Relaxed structures: amorphous Sb15Ge9Te56S20

A learned potential made each cell by melting and quenching, and DFT then relaxed it at 0 K.

A cell of the glass, with its volume free (Ge9S20Sb14Te55), relaxed in r2SCAN+rVV10:
98
Lattice="14.8052 0 0 0 14.8052 0 0 0 14.8052" pbc="T T T"
Te 3.343 11.703 0.341
S 13.768 12.267 0.375
S 9.952 6.9 0.648
Te 8.968 0.31 0.654
Ge 12.078 3.861 0.716
S 14.1 8.703 0.862
S 13.408 2.098 0.976
S 13.698 5.398 1.016
Sb 5.307 13.545 1.148
Te 6.533 8.332 1.218
Sb 4.256 3.642 1.432
S 7.389 4.368 1.355
Te 10.38 10.127 1.479
S 1.872 3.654 1.902
Ge 12.282 11.771 2.023
Te 1.214 14.551 2.389
S 10.714 3.918 2.51
Ge 6.87 6.161 2.626
Te 2.001 11.019 2.626
Ge 10.291 6.131 2.709
Te 7.204 12.095 2.83
Te 11.432 14.114 2.858
Te 3.9 0.266 3.089
Te 3.258 8.492 3.053
Te 0.933 7.123 3.575
S 12.003 7.123 3.622
S 13.207 10.612 3.748
Te 4.658 5.486 3.757
Te 6.993 0.285 4.012
S 8.552 6.486 4.095
Sb 11.057 9.452 4.169
Te 14.02 4.273 4.537
Sb 6.2 10.279 4.777
Te 9.959 12.724 4.923
Te 10.078 2.216 4.971
Te 1.51 2.8 5.277
Te 13.838 14.438 5.302
Te 6.448 2.632 5.684
Te 4.251 12.051 5.825
Te 12.137 3.566 6.403
Sb 0.943 6.701 6.375
Te 13.279 8.172 6.61
Ge 11.876 13.334 6.644
Sb 6.223 13.907 6.584
Te 2.669 8.963 6.668
Te 8.168 10.69 6.745
Te 4.304 1.223 6.838
Sb 14.562 10.796 6.906
Te 1.063 13.929 7.202
Te 8.945 1.136 7.276
Te 9.985 5.771 7.408
Te 4.53 5.408 7.642
Te 6.019 7.819 7.725
S 12.354 11.474 7.785
Te 1.562 3.469 7.96
Te 11.154 0.033 8.656
Sb 7.48 3.28 9.037
Te 0.4 1.11 9.14
Te 3.378 12.22 9.057
Te 8.143 6.961 9.26
S 0.146 10.476 9.333
Te 11.815 5.408 9.431
Te 6.703 11.975 9.383
Sb 13.236 7.96 9.54
Sb 2.197 9.122 9.469
S 0.655 6.989 9.596
S 6.39 1.192 9.836
Te 9.376 11.561 10.186
Te 4.947 4.951 10.371
S 9.182 3.046 10.731
Te 14.199 13.226 10.912
Te 2.446 4.035 11.16
Te 2.671 1.173 11.29
Sb 8.242 0.689 11.371
Te 2.293 12.932 11.537
Te 13.565 2.797 11.649
Te 8.392 9.617 11.896
Te 6.014 13.155 11.899
Te 4.426 8.453 12.412
Te 11.871 7.327 12.518
Te 13.031 0.239 12.564
Te 11.865 10.113 12.732
S 7.446 6.008 12.911
S 1.093 10.119 12.919
S 0.858 6.527 13.14
Te 10.729 3.799 13.302
Te 7.186 1.834 13.761
Sb 7.446 11.508 13.77
Te 9.788 13.132 13.75
Te 4.096 1.072 13.985
Ge 5.688 6.87 14.044
Ge 14.033 10.308 14.112
Ge 13.809 6.995 14.256
Sb 2.235 8.295 14.251
Te 1.325 0.341 14.474
Ge 8.777 5.175 14.54
S 4.018 5.451 14.475
Sb 0.552 3.181 14.621

A cell of the glass, with its volume free (Ge9S20Sb16Te57), relaxed in r2SCAN+rVV10:
102
Lattice="15.0303 0 0 0 15.0303 0 0 0 15.0303" pbc="T T T"
Te 2.918 10.049 0.128
S 2.536 3.128 0.41
Te 12.148 11.673 0.455
Sb 13.373 6.293 0.615
Sb 14.938 11.17 0.597
Sb 8.038 1.158 0.702
Sb 15.024 2.366 0.689
Ge 5.036 6.409 0.709
S 5.921 11.86 0.702
S 8.994 13.957 1.106
Te 12.181 1.403 1.344
S 2.91 6.702 1.435
S 14.127 8.46 1.616
Te 5.473 0.845 1.915
Ge 2.403 4.606 2.037
Sb 11.797 9.329 2.06
Ge 7.427 12.688 2.062
Te 10 4.857 2.248
Sb 3.789 11.903 2.19
S 6.508 6.811 2.366
Te 14.705 4.526 2.609
Te 1.1 0.704 2.721
Te 8.606 10.5 2.816
Sb 7.105 4.524 3.094
Te 13.734 14.375 3.148
Te 0.764 11.486 3.334
Sb 11.128 2.793 3.736
Te 4.543 9.682 3.822
S 8.945 1.595 3.942
Te 6.17 14.086 3.888
Te 3.957 3.925 3.979
Sb 1.254 8.603 4.241
S 10.771 13.553 4.401
S 14.296 7.084 4.622
Te 12.541 10.463 4.565
Ge 10.149 11.383 4.757
S 7.232 5.289 5.421
Ge 9.59 0.059 5.472
Te 10.699 6.992 5.459
Te 3.911 6.491 5.602
Te 1.041 3.635 5.904
Te 8.249 8.29 5.945
Te 13.746 14.975 5.891
Sb 1.458 0.601 6.073
Sb 5.078 11.147 6.175
Te 2.568 12.547 6.351
Sb 9.305 4.532 6.624
S 0.991 9.264 6.558
Te 13.484 4.057 6.713
S 8.034 14.265 6.81
S 10.74 1.211 7.038
Te 8.956 10.763 7.004
Sb 14.618 7.155 7.068
Te 4.499 0.89 7.35
Te 4.785 8.695 7.571
Te 2.905 4.844 7.654
S 7.573 2.734 7.782
Te 12.074 8.108 7.866
Ge 8.768 0.945 8.133
Te 13.97 11.774 8.119
Te 0.399 0.267 8.725
Te 8.424 6.308 8.712
Sb 3.389 13.795 8.853
S 5.696 12.804 9.004
Te 11.656 12.87 9.05
Te 11.842 4.486 9.204
Te 5.496 2.091 9.671
Te 14.028 9.462 9.66
Te 7.064 9.452 9.96
Te 2.828 10.076 9.975
Te 1.427 2.486 10.072
S 8.866 14.908 10.065
Te 12.326 1.888 10.223
Ge 5.141 11.16 10.41
Te 1.28 6.385 10.496
Te 5.465 5.368 10.637
Te 9.418 4.644 10.718
Te 9.083 10.922 11.312
Te 3.45 1.135 11.369
Te 12.855 13.8 11.43
Te 1.497 12.074 11.469
Sb 9.473 1.392 11.946
S 12.675 6.966 11.882
Te 3.185 5.106 12.133
Te 7.21 7.015 12.309
Te 13.578 2.828 12.5
Ge 14.818 7.1 12.477
Sb 12.432 9.402 12.47
S 5.371 11.892 12.524
Te 10.744 14.085 13.144
Te 6.944 0.686 13.189
S 14.818 9.214 13.234
Ge 3.284 11.997 13.322
Te 5.224 8.34 13.961
Te 8.774 10.369 13.975
Te 8.026 4.987 14.124
S 0.256 5.755 14.213
Te 10.354 8.112 14.165
Te 11.544 3.479 14.319
Te 0.147 13.833 14.335
Te 5.517 4.026 14.694
Te 2.876 14.146 14.77

A cell of the glass, with its volume free (Ge9S20Sb14Te55), relaxed in r2SCAN+rVV10:
98
Lattice="14.8085 0 0 0 14.8085 0 0 0 14.8085" pbc="T T T"
S 0.694 13.202 0.25
Te 11.513 1.121 0.549
S 7.658 1.516 0.475
Sb 13.405 11.543 0.597
Te 2.939 0.28 0.841
Te 1.321 5.328 0.757
S 7.034 7.523 1.005
Te 8.78 12.44 1.05
Te 13.457 5.159 1.403
Te 11.612 9.167 1.381
Te 4.427 2.602 1.516
S 4.06 9.349 1.616
Sb 5.99 12.295 2.028
Sb 8.878 0.211 2.231
Te 10.782 3.3 2.317
Te 0.266 9.384 2.303
Te 0.263 1.511 2.734
Ge 5.541 7.976 2.665
Sb 2.246 3.639 2.934
Te 12.872 12.966 2.986
S 4.49 6.008 3.237
Te 9.056 9.391 3.228
Ge 2.696 9.995 3.295
Te 7.438 3.486 3.599
Te 2.984 12.571 3.562
Te 6.38 14.576 3.57
Te 10.45 6.871 3.687
Te 13.636 5.14 4.165
Sb 0.996 7.008 4.448
Te 11.86 2.009 4.508
Te 13.465 10.806 4.64
Te 6.734 8.963 4.839
S 3.177 1.125 5.024
S 3.112 8.917 5.144
Ge 0.936 0.94 5.163
Te 8.772 5.395 5.235
Te 9.384 12.423 5.465
Sb 4.757 6.172 5.674
Te 5.891 3.508 5.922
Sb 10.702 9.965 5.926
Te 4.315 12.174 6.041
S 0.375 13.778 6.026
Te 9.774 1.56 6.303
S 14.509 8.081 6.276
Te 2.132 5.258 6.419
Ge 3.921 14.672 6.716
S 0.147 2.242 6.833
Te 11.108 14.027 6.997
Te 6.317 0.624 7.433
Te 8.228 9.512 7.631
Sb 1.653 8.181 7.817
Te 12.226 4.54 8.127
Sb 0.313 0.187 8.192
Te 12.251 11.07 8.207
Te 1.083 11.054 8.277
Te 6.64 12.831 8.405
Te 11.49 7.134 8.525
S 2.764 0.101 8.624
Te 8.67 6.963 8.591
Te 3.777 3.588 8.839
Te 8.605 3.136 9.603
Te 4.479 6.051 9.738
S 4.679 9.446 9.71
Sb 3.413 11.569 9.802
S 0.397 7.532 9.862
Te 9.755 14.082 10.04
Te 10.372 11.362 10.206
Ge 11.016 3.794 10.322
S 0.767 2.811 10.724
Sb 14.523 9.754 10.801
Te 5.011 2 10.881
S 11.993 1.916 11.125
Te 5.871 13.147 11.098
Sb 6.588 9.879 11.32
Te 13.377 12.978 11.613
Te 2.736 6.441 11.849
Te 11.084 7.974 11.826
Te 6.929 3.652 11.878
S 2.314 14.444 11.871
S 7.265 7.513 12.029
Ge 13.808 2.844 12.063
Ge 11.259 5.355 12.223
Te 2.067 10.776 12.255
Te 8.418 13.434 12.416
S 13.428 4.974 12.709
Sb 2.017 1.944 12.781
Ge 0.837 13.102 12.869
Te 13.949 8.401 13.403
S 5.307 9.868 13.455
Sb 9.374 1.832 13.557
S 14.559 1.636 13.78
Ge 5.978 7.749 13.836
Te 11.561 13.166 13.776
Te 4.42 5.667 13.923
Te 9.555 4.738 14.088
Te 9.788 8.729 14.143
Te 4.747 13.36 14.476
Te 1.574 8.423 14.735

A cell of the glass, with its volume free (Ge9S20Sb16Te57), relaxed in r2SCAN+rVV10:
102
Lattice="14.9563 0 0 0 14.9563 0 0 0 14.9563" pbc="T T T"
Te 4.239 12.527 0.13
Te 6.983 3.58 0.713
Te 11.604 4.174 0.785
Te 12.783 8.606 0.883
S 1.235 6.124 1.019
Sb 2.739 4.145 1.174
Te 13.684 12.518 1.202
Sb 10.578 12.451 1.324
S 3.979 1.318 1.486
Ge 7.933 14.826 1.561
S 7.957 12.63 1.679
S 10.029 0.671 1.802
Te 4.904 7.134 2.117
Te 1.558 9.696 2.418
S 1.249 14.336 2.445
Ge 5.737 2.334 2.532
Ge 2.334 7.246 2.611
S 1.134 3.067 2.733
Sb 13.81 14.833 2.916
Ge 2.34 1.236 3.037
Te 8.442 5.658 2.995
S 6.864 0.6 3.414
S 11.496 2.833 3.579
S 13.416 5.816 3.608
Te 7.978 9.535 3.651
Te 4.699 12.068 3.73
Te 11.34 11.206 3.846
Ge 5.952 5.65 3.999
S 5.02 3.589 4.256
Te 14.533 9.628 4.529
Ge 9.397 3.223 4.601
S 1.968 6.394 4.657
Ge 12.68 4.146 4.948
Ge 14.78 7.052 4.888
Sb 5.161 9.365 4.869
Te 9.457 7.327 5.014
S 3.127 0.852 5.078
Te 13.245 13.123 5.23
Sb 2.354 13.461 5.385
Te 8.957 11.339 5.53
Te 14.446 2.514 5.914
S 5.788 6.687 5.916
Sb 6.035 13.146 6.027
Te 9.26 0.616 6.374
Te 10.649 4.895 6.452
Te 12.392 9.33 6.911
Te 2.67 9.352 6.863
S 14.156 6.552 6.974
Te 6.313 10.596 7.19
Te 6.835 2.175 7.284
Te 0.225 14.328 7.343
S 3.875 13.571 7.355
Te 4.207 3.688 7.821
Ge 3.413 6.8 7.798
Te 11.389 1.294 7.966
Te 11.812 11.859 8
Sb 0.507 4.144 8.219
Sb 14.759 8.594 8.383
Te 8.972 8.878 8.532
Sb 6.551 5.32 8.658
Te 7.971 13.604 8.717
Te 0.341 12.017 8.949
Sb 3.143 11.277 8.956
S 5.265 7.483 9.106
S 13.237 4.513 9.311
S 1.723 6.314 9.617
S 1.166 2.299 9.752
Sb 7.408 1.395 9.963
Te 10.093 3.072 10.068
Te 9.324 6.521 10.139
Te 10.384 10.633 10.106
Te 11.015 14.371 10.153
Sb 3.221 3.487 10.535
Te 13.211 7.583 10.638
Te 13.57 0.441 10.665
Te 6.53 12.321 10.772
S 2.292 9.69 10.885
Te 2.574 14.043 10.949
Te 4.561 1.005 11.194
Te 6.327 3.99 11.198
Sb 12.846 3.253 11.413
Sb 4.62 8.964 11.404
Te 8.061 8.481 11.684
Sb 1.231 7.226 11.908
Te 13.289 10.074 11.892
Te 9.068 4.529 12.518
Te 3.946 6.688 12.895
Te 0.018 4.798 13.084
Te 7.703 13.006 13.139
Te 10.703 13.564 13.232
Te 11.544 5.687 13.385
Te 2.108 13.421 13.617
Te 13.6 13.929 13.618
Te 1.948 2.915 13.662
Te 7.603 7.017 14.069
Te 14.847 9.632 14.145
Te 7.02 0.794 14.227
Te 4.164 9.752 14.398
Sb 10.375 1.582 14.478
Te 13.17 1.794 14.817
Te 6.986 9.576 14.936
Te 10.569 9.881 14.909

A cell of the glass, with its volume free (Ge9S20Sb14Te55), relaxed in r2SCAN+rVV10:
98
Lattice="14.8264 0 0 0 14.8264 0 0 0 14.8264" pbc="T T T"
Te 12.963 0.733 0.057
Ge 10.188 11.701 0.107
Ge 5.315 3.887 0.555
S 3.095 4.282 0.769
S 4.752 11.816 0.912
Te 3.112 7.833 1.118
Te 14.678 2.604 1.175
Te 14.474 12.348 1.206
Te 11.854 3.795 1.309
Ge 6.896 11.93 1.499
Te 6.359 7.478 1.704
S 7.441 14.132 1.695
Te 14.605 9.551 1.883
Te 9.172 7.473 2.138
S 10.65 11.381 2.299
Te 9.309 4.728 2.458
Te 11.681 0.467 2.701
Ge 12.345 12.768 2.782
Te 6.233 3.094 2.885
Te 0.156 6.48 2.941
Te 1.664 13.384 2.863
Te 4.231 1.188 2.985
Te 12.278 5.74 3.284
Te 3.249 8.923 3.678
Te 7.093 10.853 3.882
Sb 0.019 0.984 4.039
Sb 13.018 9.596 4.256
Te 2.413 2.634 4.497
Sb 4.033 6.346 4.51
S 13.027 12.007 4.763
Te 5.601 12.926 4.969
Sb 7.545 5.815 5.439
Te 9.422 7.94 5.409
Ge 0.424 6.817 5.546
S 13.577 2.801 5.55
Te 3.071 12.001 5.585
Sb 10.295 2.709 5.687
Te 11.151 14.825 5.74
S 7.87 2.042 5.804
Te 0.36 9.414 6.1
S 5.617 7.129 6.213
Te 8.576 13.946 6.238
S 2.319 5.953 6.314
S 0.313 14.607 6.295
Te 13.061 6.057 6.703
Te 9.507 11.323 6.845
S 4.863 3.559 7.244
Ge 14.431 1.653 7.257
Sb 3.359 1.596 7.403
Te 4.046 10.131 7.57
S 8.281 5.068 7.661
Sb 7.121 2.845 8.055
S 1.324 2.795 8.19
Te 9.826 8.212 8.231
Te 10.82 3.128 8.447
Te 13.449 8.36 8.409
Te 14.205 12.325 8.649
Sb 6.695 10.985 8.928
Te 12.602 1.073 9.048
Te 6.177 14.467 8.981
Te 10.849 12.207 9.083
Te 7.231 8.194 9.235
Te 1.651 13.842 9.591
Te 1.579 6.095 9.694
Te 13.954 4.569 9.796
Te 3.97 7.936 10.184
Sb 2.834 10.658 10.259
Te 4.05 1.021 10.362
Te 14.292 10.388 10.631
Sb 9.792 5.638 10.844
Te 12.633 6.829 10.823
Te 8.824 11.795 10.989
S 9.501 0.817 11.145
Ge 7.779 14.201 11.069
Te 5.347 11.372 11.406
Te 7.106 4.13 11.454
Te 2.36 3.222 11.915
Sb 0.833 7.46 12.086
Te 0.459 14.194 12.121
Ge 8.949 2.61 12.407
Sb 14.405 3.271 12.371
S 10.779 3.906 12.392
Te 9.35 7.887 12.586
Te 3.609 6.965 12.797
S 6.658 14.16 13.012
Te 12.027 10.938 13.228
Te 2.091 10.689 13.371
Te 2.558 13.447 13.678
Te 14.564 5.613 13.908
S 5.229 2.109 14.048
Te 11.731 8.321 13.995
S 10.228 13.811 14.146
Te 6.734 5.781 14.254
Sb 4.641 9.685 14.335
Sb 2.783 2.082 14.503
Ge 8.216 14.724 14.511
S 8.654 2.093 14.587
S 8.122 10.813 14.776

A cell of the glass, with its volume free (Ge9S20Sb16Te57), relaxed in r2SCAN+rVV10:
102
Lattice="15.127 0 0 0 15.127 0 0 0 15.127" pbc="T T T"
Te 5.169 3.466 0.214
S 14.412 10.924 0.364
Te 7.534 6.548 0.479
Ge 3.677 5.556 0.681
Te 5.045 7.781 0.781
Te 2.137 1.248 0.995
Te 2.918 11.95 0.971
Te 10.408 9.682 1.352
Te 7.013 0.037 1.624
S 14.534 5.228 1.57
S 1.245 8.419 2.019
Te 14.969 14.587 1.951
Te 7.025 4.334 2.057
Te 9.413 13.97 2.324
Te 12.704 8.394 2.422
Ge 1.035 6.301 2.662
S 2.921 5.172 2.782
Te 11.585 2.052 3.037
Te 12.701 13.034 3.017
Te 5.13 13.62 3.077
Ge 3.455 0.614 3.191
Te 11.282 6.158 3.502
Ge 13.654 5.048 3.639
Te 1.913 11.868 3.56
Te 6.764 9.868 3.921
Sb 2.545 9.158 3.998
S 4.603 2.308 4.056
Te 8.569 7.822 4.359
Te 9.719 3.448 4.498
Te 13.794 2.646 4.554
S 0.15 6.199 4.734
S 10.553 11.101 4.734
S 1.998 0.248 4.841
Sb 12.937 10.248 4.868
Te 9.603 14.395 5.214
Te 7.751 1.225 5.286
Te 13.544 14.305 5.327
Te 5.628 14.235 5.9
Ge 10.029 9.322 5.973
Te 0.585 8.931 6.142
Sb 3.585 1.584 6.216
S 1.981 3.571 6.336
Te 5.315 10.004 6.327
S 3.563 6.87 6.526
S 12.037 8.511 6.456
Sb 6.035 6.686 6.698
Sb 7.602 11.722 6.863
S 5.612 4.18 7.096
Ge 3.483 4.815 7.35
Te 0.992 11.437 7.29
Te 13.433 12.409 7.342
Te 11.466 1.627 7.5
Te 9.518 5.567 7.641
S 8.924 9.811 7.842
Te 13.261 4.955 8.08
Te 10.285 14.399 8.417
Te 6.52 15.12 8.716
Sb 9.094 2.966 8.755
Te 2.181 14.457 9.23
Sb 0.082 3.305 9.297
Te 13.546 1.019 9.384
Te 6.333 7.426 9.456
S 2.775 8.641 9.543
S 3.042 4.849 9.568
Te 7.256 12.57 9.553
Te 14.191 8.287 9.659
Ge 4.707 9.879 9.656
Te 10.006 7.092 9.89
Te 12.463 10.397 9.908
Te 4.287 0.996 10.151
Ge 5.056 5.376 10.45
Sb 1.332 10.365 10.516
Sb 12.554 5.991 10.607
Te 3.414 12.412 10.838
Te 6.512 3.281 10.867
Te 10.68 3.288 11.052
Te 13.762 12.145 11.646
Te 0.296 0.389 11.823
Sb 11.045 14.349 11.878
Sb 8.462 0.733 11.987
Te 15.012 4.201 11.973
S 9.929 12.16 12.201
Sb 2.231 6.627 12.294
Te 4.876 10.083 12.445
S 4.617 6.182 12.501
Te 2.262 2.189 12.614
S 6.832 14.103 12.68
Sb 8.744 4.622 12.786
Te 8.436 8.825 12.955
Te 2.326 9.453 13.239
S 12.525 8.84 13.268
Te 13.53 1.753 13.48
Te 3.679 0.077 14.14
Sb 12.392 11.229 14.062
Sb 8.608 13.13 14.066
Ge 10.663 8.172 14.279
Te 8.77 2.232 14.376
Te 10.933 5.613 14.532
Te 12.235 14.581 14.525
S 1.806 5.671 14.561
Sb 0.535 12.922 14.87
Te 7.673 10.524 14.999
